Relaxed structures from a DFT study of CHCHCHCHCC adsorbed on Mo(111)

They can include metastable forms and reference structures, such as a clean host or a free molecule. Learned potentials proposed many of the starting structures, and made any amorphous part.

A slab (C6H4Mo84), relaxed in rev-vdW-DF2 with the first 42 atoms held:
94
Lattice="11.7814 0 0 -5.8907 10.203 0 0 0 25" pbc="T T F"
Mo 9.257 0.486 6
Mo 1.683 1.943 6
Mo 5.891 3.401 6
Mo -1.683 4.859 6
Mo 2.525 6.316 6
Mo 6.732 7.774 6
Mo -0.841 9.231 6
Mo 6.732 0.972 6.909
Mo -0.841 2.429 6.909
Mo 3.366 3.887 6.909
Mo 7.574 5.344 6.909
Mo 0 6.802 6.909
Mo 4.208 8.26 6.909
Mo -3.366 9.717 6.909
Mo 0 0 7.818
Mo 4.208 1.458 7.818
Mo 8.415 2.915 7.818
Mo 0.842 4.373 7.818
Mo 5.049 5.83 7.818
Mo -2.525 7.288 7.818
Mo 1.683 8.745 7.818
Mo 9.257 0.486 8.727
Mo 1.683 1.943 8.727
Mo 5.891 3.401 8.727
Mo -1.683 4.859 8.727
Mo 2.525 6.316 8.727
Mo 6.732 7.774 8.727
Mo -0.841 9.231 8.727
Mo 6.732 0.972 9.636
Mo -0.841 2.429 9.636
Mo 3.366 3.887 9.636
Mo 7.574 5.344 9.636
Mo 0 6.802 9.636
Mo 4.208 8.26 9.636
Mo -3.366 9.717 9.636
Mo 0 0 10.545
Mo 4.208 1.458 10.545
Mo 8.415 2.915 10.545
Mo 0.842 4.373 10.545
Mo 5.049 5.83 10.545
Mo -2.525 7.288 10.545
Mo 1.683 8.745 10.545
Mo 9.252 0.49 11.455
Mo 1.686 1.938 11.469
Mo 5.89 3.396 11.478
Mo -1.685 4.872 11.468
Mo 2.529 6.304 11.458
Mo 6.736 7.776 11.469
Mo -0.843 9.236 11.469
Mo 0.015 6.81 12.344
Mo 6.726 0.966 12.411
Mo -0.839 2.429 12.377
Mo 3.365 3.875 12.399
Mo 7.573 5.341 12.4
Mo 4.212 8.252 12.382
Mo -3.368 9.705 12.395
Mo 11.755 0.001 13.29
Mo 4.2 1.444 13.305
Mo 8.405 2.911 13.298
Mo 0.828 4.39 13.303
Mo 5.054 5.819 13.303
Mo -2.507 7.307 13.324
Mo 1.694 8.728 13.254
Mo 9.236 0.461 14.226
Mo -1.718 4.869 14.202
Mo 2.545 6.315 14.211
Mo -0.81 9.204 14.243
Mo 1.677 1.96 14.255
Mo 5.87 3.38 14.28
Mo 6.726 7.743 14.252
Mo -0.849 2.441 14.997
Mo 3.329 3.909 15.04
Mo 7.595 5.349 15.036
Mo 4.187 8.239 15.023
Mo 6.795 0.991 15.083
Mo 0.05 6.773 15.053
Mo -3.505 9.713 15.066
Mo 11.708 0.016 15.762
Mo 4.204 1.406 15.784
Mo 8.439 2.936 15.758
Mo 0.774 4.355 15.777
Mo 5.059 5.81 15.751
Mo -2.409 7.32 15.893
Mo 1.728 8.69 15.86
C -1.772 9.395 16.239
C -0.554 10.003 16.637
C -0.722 6.554 17.08
H -0.965 5.554 17.5
C 0.508 7.089 17.626
C 0.482 9.696 17.577
C 0.949 8.407 17.977
H 6.848 0.345 18.073
H 1.173 6.339 18.082
H 1.794 8.424 18.676

A slab (C6H4Mo84), relaxed in rev-vdW-DF2 with the first 42 atoms held:
94
Lattice="11.7814 0 0 -5.8907 10.203 0 0 0 25" pbc="T T F"
Mo 9.257 0.486 6
Mo 1.683 1.943 6
Mo 5.891 3.401 6
Mo -1.683 4.859 6
Mo 2.525 6.316 6
Mo 6.732 7.774 6
Mo -0.841 9.231 6
Mo 6.732 0.972 6.909
Mo -0.841 2.429 6.909
Mo 3.366 3.887 6.909
Mo 7.574 5.344 6.909
Mo 0 6.802 6.909
Mo 4.208 8.26 6.909
Mo -3.366 9.717 6.909
Mo 0 0 7.818
Mo 4.208 1.458 7.818
Mo 8.415 2.915 7.818
Mo 0.842 4.373 7.818
Mo 5.049 5.83 7.818
Mo -2.525 7.288 7.818
Mo 1.683 8.745 7.818
Mo 9.257 0.486 8.727
Mo 1.683 1.943 8.727
Mo 5.891 3.401 8.727
Mo -1.683 4.859 8.727
Mo 2.525 6.316 8.727
Mo 6.732 7.774 8.727
Mo -0.841 9.231 8.727
Mo 6.732 0.972 9.636
Mo -0.841 2.429 9.636
Mo 3.366 3.887 9.636
Mo 7.574 5.344 9.636
Mo 0 6.802 9.636
Mo 4.208 8.26 9.636
Mo -3.366 9.717 9.636
Mo 0 0 10.545
Mo 4.208 1.458 10.545
Mo 8.415 2.915 10.545
Mo 0.842 4.373 10.545
Mo 5.049 5.83 10.545
Mo -2.525 7.288 10.545
Mo 1.683 8.745 10.545
Mo 9.252 0.494 11.462
Mo 1.686 1.941 11.466
Mo 5.887 3.392 11.475
Mo -1.682 4.867 11.465
Mo 2.526 6.311 11.459
Mo 6.734 7.775 11.464
Mo -0.845 9.234 11.462
Mo 6.739 0.962 12.389
Mo -0.847 2.435 12.388
Mo 3.367 3.878 12.39
Mo 7.579 5.335 12.395
Mo 0.007 6.807 12.395
Mo 4.21 8.257 12.384
Mo -3.365 9.712 12.39
Mo 11.758 0.002 13.286
Mo 4.224 1.426 13.322
Mo 8.4 2.905 13.307
Mo 0.842 4.375 13.295
Mo 5.055 5.826 13.296
Mo -2.527 7.296 13.306
Mo 1.685 8.757 13.263
Mo 9.252 0.502 14.247
Mo 1.689 1.967 14.238
Mo 5.867 3.391 14.217
Mo 2.544 6.314 14.23
Mo 6.726 7.75 14.237
Mo -0.798 9.239 14.226
Mo -1.686 4.877 14.252
Mo -0.843 2.449 15.009
Mo 3.37 3.897 15.023
Mo 7.571 5.327 15.025
Mo 4.21 8.254 15.009
Mo -3.505 9.72 15.043
Mo 0.037 6.739 15.06
Mo 6.784 0.998 15.168
Mo 11.725 0.007 15.764
Mo 4.175 1.353 15.823
Mo 0.836 4.351 15.765
Mo 5.029 5.842 15.751
Mo -2.431 7.324 15.814
Mo 1.679 8.709 15.787
Mo 8.436 2.985 15.852
C -1.773 9.414 16.211
C -0.803 8.48 16.69
C 6.763 2.374 17.036
H 6.146 3.259 17.274
C 6.113 1.157 17.384
C 0.309 8.787 17.555
C 0.933 10.09 17.557
H 5.109 1.208 17.877
H 1.881 10.176 18.108
H 0.711 8.001 18.205

A slab (C6H4Mo84), relaxed in rev-vdW-DF2 with the first 42 atoms held:
94
Lattice="11.7814 0 0 -5.8907 10.203 0 0 0 25" pbc="T T F"
Mo 9.257 0.486 6
Mo 1.683 1.943 6
Mo 5.891 3.401 6
Mo -1.683 4.859 6
Mo 2.525 6.316 6
Mo 6.732 7.774 6
Mo -0.841 9.231 6
Mo 6.732 0.972 6.909
Mo -0.841 2.429 6.909
Mo 3.366 3.887 6.909
Mo 7.574 5.344 6.909
Mo 0 6.802 6.909
Mo 4.208 8.26 6.909
Mo -3.366 9.717 6.909
Mo 0 0 7.818
Mo 4.208 1.458 7.818
Mo 8.415 2.915 7.818
Mo 0.842 4.373 7.818
Mo 5.049 5.83 7.818
Mo -2.525 7.288 7.818
Mo 1.683 8.745 7.818
Mo 9.257 0.486 8.727
Mo 1.683 1.943 8.727
Mo 5.891 3.401 8.727
Mo -1.683 4.859 8.727
Mo 2.525 6.316 8.727
Mo 6.732 7.774 8.727
Mo -0.841 9.231 8.727
Mo 6.732 0.972 9.636
Mo -0.841 2.429 9.636
Mo 3.366 3.887 9.636
Mo 7.574 5.344 9.636
Mo 0 6.802 9.636
Mo 4.208 8.26 9.636
Mo -3.366 9.717 9.636
Mo 0 0 10.545
Mo 4.208 1.458 10.545
Mo 8.415 2.915 10.545
Mo 0.842 4.373 10.545
Mo 5.049 5.83 10.545
Mo -2.525 7.288 10.545
Mo 1.683 8.745 10.545
Mo 9.256 0.478 11.464
Mo 1.691 1.937 11.47
Mo 5.892 3.4 11.47
Mo -1.682 4.853 11.457
Mo 2.528 6.322 11.472
Mo 6.721 7.773 11.476
Mo -0.841 9.228 11.455
Mo 6.724 0.968 12.396
Mo -0.845 2.422 12.386
Mo 3.365 3.885 12.399
Mo 7.567 5.34 12.393
Mo 0.013 6.793 12.382
Mo 4.212 8.25 12.415
Mo -3.371 9.702 12.376
Mo -2.544 7.279 13.24
Mo 4.212 1.451 13.292
Mo 8.413 2.907 13.287
Mo 0.844 4.37 13.29
Mo 5.041 5.837 13.315
Mo 1.674 8.755 13.312
Mo 5.886 10.197 13.289
Mo -0.863 9.166 14.214
Mo 9.254 0.47 14.254
Mo 1.673 1.965 14.259
Mo 5.854 3.416 14.278
Mo -1.684 4.872 14.256
Mo 2.552 6.307 14.29
Mo 6.756 7.739 14.322
Mo -0.848 2.436 15.005
Mo 3.352 3.879 15.05
Mo 7.598 5.256 15.028
Mo 0.035 6.725 15.018
Mo -3.368 9.768 15.044
Mo 6.769 1.042 15.069
Mo 4.167 8.278 15.083
Mo 11.705 0.007 15.759
Mo 4.233 1.398 15.788
Mo 8.443 2.918 15.776
Mo 0.839 4.352 15.767
Mo 5.088 5.807 15.783
Mo -2.47 7.174 15.795
Mo 1.544 8.762 15.8
C -0.329 9.876 16.258
C 5.974 8.001 16.481
C -1.674 9.402 16.546
C -4.405 8.46 16.685
H -4.281 9.687 16.802
H 5.642 7.357 17.351
C -2.096 8.523 17.622
C -3.43 7.988 17.668
H -1.381 8.237 18.4
H -3.723 7.304 18.468

A slab (C6H4Mo84), relaxed in rev-vdW-DF2 with the first 42 atoms held:
94
Lattice="11.7814 0 0 -5.8907 10.203 0 0 0 25" pbc="T T F"
Mo 9.257 0.486 6
Mo 1.683 1.943 6
Mo 5.891 3.401 6
Mo -1.683 4.859 6
Mo 2.525 6.316 6
Mo 6.732 7.774 6
Mo -0.841 9.231 6
Mo 6.732 0.972 6.909
Mo -0.841 2.429 6.909
Mo 3.366 3.887 6.909
Mo 7.574 5.344 6.909
Mo 0 6.802 6.909
Mo 4.208 8.26 6.909
Mo -3.366 9.717 6.909
Mo 0 0 7.818
Mo 4.208 1.458 7.818
Mo 8.415 2.915 7.818
Mo 0.842 4.373 7.818
Mo 5.049 5.83 7.818
Mo -2.525 7.288 7.818
Mo 1.683 8.745 7.818
Mo 9.257 0.486 8.727
Mo 1.683 1.943 8.727
Mo 5.891 3.401 8.727
Mo -1.683 4.859 8.727
Mo 2.525 6.316 8.727
Mo 6.732 7.774 8.727
Mo -0.841 9.231 8.727
Mo 6.732 0.972 9.636
Mo -0.841 2.429 9.636
Mo 3.366 3.887 9.636
Mo 7.574 5.344 9.636
Mo 0 6.802 9.636
Mo 4.208 8.26 9.636
Mo -3.366 9.717 9.636
Mo 0 0 10.545
Mo 4.208 1.458 10.545
Mo 8.415 2.915 10.545
Mo 0.842 4.373 10.545
Mo 5.049 5.83 10.545
Mo -2.525 7.288 10.545
Mo 1.683 8.745 10.545
Mo 9.253 0.486 11.451
Mo 1.688 1.941 11.463
Mo 5.887 3.397 11.471
Mo -1.684 4.869 11.476
Mo 2.524 6.306 11.466
Mo 6.737 7.774 11.468
Mo -0.844 9.228 11.463
Mo 6.726 0.965 12.395
Mo -0.836 2.435 12.375
Mo 3.365 3.882 12.4
Mo 7.572 5.339 12.395
Mo 0.011 6.8 12.389
Mo 4.212 8.248 12.386
Mo -3.363 9.707 12.386
Mo 11.758 0.001 13.279
Mo 4.206 1.446 13.311
Mo 8.411 2.906 13.291
Mo 0.833 4.388 13.309
Mo 5.047 5.82 13.305
Mo -2.5 7.305 13.319
Mo 1.681 8.724 13.262
Mo 9.253 0.464 14.211
Mo 1.697 1.96 14.234
Mo -1.707 4.87 14.23
Mo 2.518 6.299 14.249
Mo 6.738 7.743 14.244
Mo -0.806 9.2 14.223
Mo 5.874 3.393 14.262
Mo -0.834 2.424 14.985
Mo 3.353 3.893 15.045
Mo 7.567 5.325 15.025
Mo 4.21 8.237 15.007
Mo -3.501 9.749 15.045
Mo 6.784 1.018 15.061
Mo 0.037 6.748 15.172
Mo 11.713 0.019 15.758
Mo 4.266 1.381 15.816
Mo 8.414 2.902 15.755
Mo 5.068 5.834 15.759
Mo -2.518 7.383 15.819
Mo 1.691 8.784 15.786
Mo 0.815 4.291 15.853
C -1.775 9.401 16.206
C -0.526 9.907 16.683
C -0.52 5.491 17.027
H -1.422 4.903 17.267
C -0.652 6.859 17.391
C 0.486 7.767 17.546
C 0.393 9.21 17.55
H -1.593 7.193 17.897
H 1.34 7.33 18.084
H 1.053 9.791 18.206

A slab (C6H4Mo84), relaxed in rev-vdW-DF2 with the first 42 atoms held:
94
Lattice="11.7814 0 0 -5.8907 10.203 0 0 0 25" pbc="T T F"
Mo 9.257 0.486 6
Mo 1.683 1.943 6
Mo 5.891 3.401 6
Mo -1.683 4.859 6
Mo 2.525 6.316 6
Mo 6.732 7.774 6
Mo -0.841 9.231 6
Mo 6.732 0.972 6.909
Mo -0.841 2.429 6.909
Mo 3.366 3.887 6.909
Mo 7.574 5.344 6.909
Mo 0 6.802 6.909
Mo 4.208 8.26 6.909
Mo -3.366 9.717 6.909
Mo 0 0 7.818
Mo 4.208 1.458 7.818
Mo 8.415 2.915 7.818
Mo 0.842 4.373 7.818
Mo 5.049 5.83 7.818
Mo -2.525 7.288 7.818
Mo 1.683 8.745 7.818
Mo 9.257 0.486 8.727
Mo 1.683 1.943 8.727
Mo 5.891 3.401 8.727
Mo -1.683 4.859 8.727
Mo 2.525 6.316 8.727
Mo 6.732 7.774 8.727
Mo -0.841 9.231 8.727
Mo 6.732 0.972 9.636
Mo -0.841 2.429 9.636
Mo 3.366 3.887 9.636
Mo 7.574 5.344 9.636
Mo 0 6.802 9.636
Mo 4.208 8.26 9.636
Mo -3.366 9.717 9.636
Mo 0 0 10.545
Mo 4.208 1.458 10.545
Mo 8.415 2.915 10.545
Mo 0.842 4.373 10.545
Mo 5.049 5.83 10.545
Mo -2.525 7.288 10.545
Mo 1.683 8.745 10.545
Mo 9.246 0.487 11.461
Mo 1.682 1.943 11.454
Mo 5.883 3.406 11.464
Mo -1.676 4.857 11.466
Mo 2.527 6.312 11.475
Mo 6.734 7.775 11.464
Mo -0.843 9.234 11.47
Mo 6.724 0.972 12.394
Mo -0.847 2.424 12.375
Mo 3.364 3.885 12.4
Mo 7.572 5.348 12.398
Mo -0.002 6.8 12.401
Mo 4.198 8.254 12.397
Mo -3.362 9.712 12.377
Mo 4.195 1.462 13.286
Mo 8.399 2.926 13.285
Mo 0.86 4.359 13.309
Mo 5.06 5.835 13.307
Mo -2.521 7.277 13.284
Mo 1.675 8.74 13.303
Mo 5.888 10.185 13.25
Mo 1.63 1.919 14.217
Mo 9.237 0.488 14.257
Mo 5.876 3.403 14.263
Mo -1.66 4.865 14.267
Mo 2.505 6.32 14.286
Mo 6.705 7.806 14.272
Mo -0.831 9.219 14.271
Mo 6.718 0.969 15.026
Mo -0.921 2.441 15.009
Mo 4.129 8.282 15.036
Mo -3.333 9.687 15.034
Mo 3.415 3.947 15.082
Mo 7.614 5.31 15.062
Mo -0.014 6.794 15.05
Mo 11.655 0.071 15.786
Mo 4.136 1.46 15.777
Mo 8.393 2.915 15.765
Mo 0.86 4.242 15.801
Mo 5.043 5.899 15.794
Mo -2.513 7.222 15.81
Mo 1.652 8.762 15.772
C 2.234 2.546 16.248
C 7.03 7.048 16.413
C 1.987 1.14 16.527
C -4.19 8.411 16.793
H 6.403 6.655 17.287
H -3.148 8.312 17.364
C 1.212 0.56 17.604
C -4.969 9.365 17.618
H 0.788 1.207 18.381
H 6.154 8.969 18.401
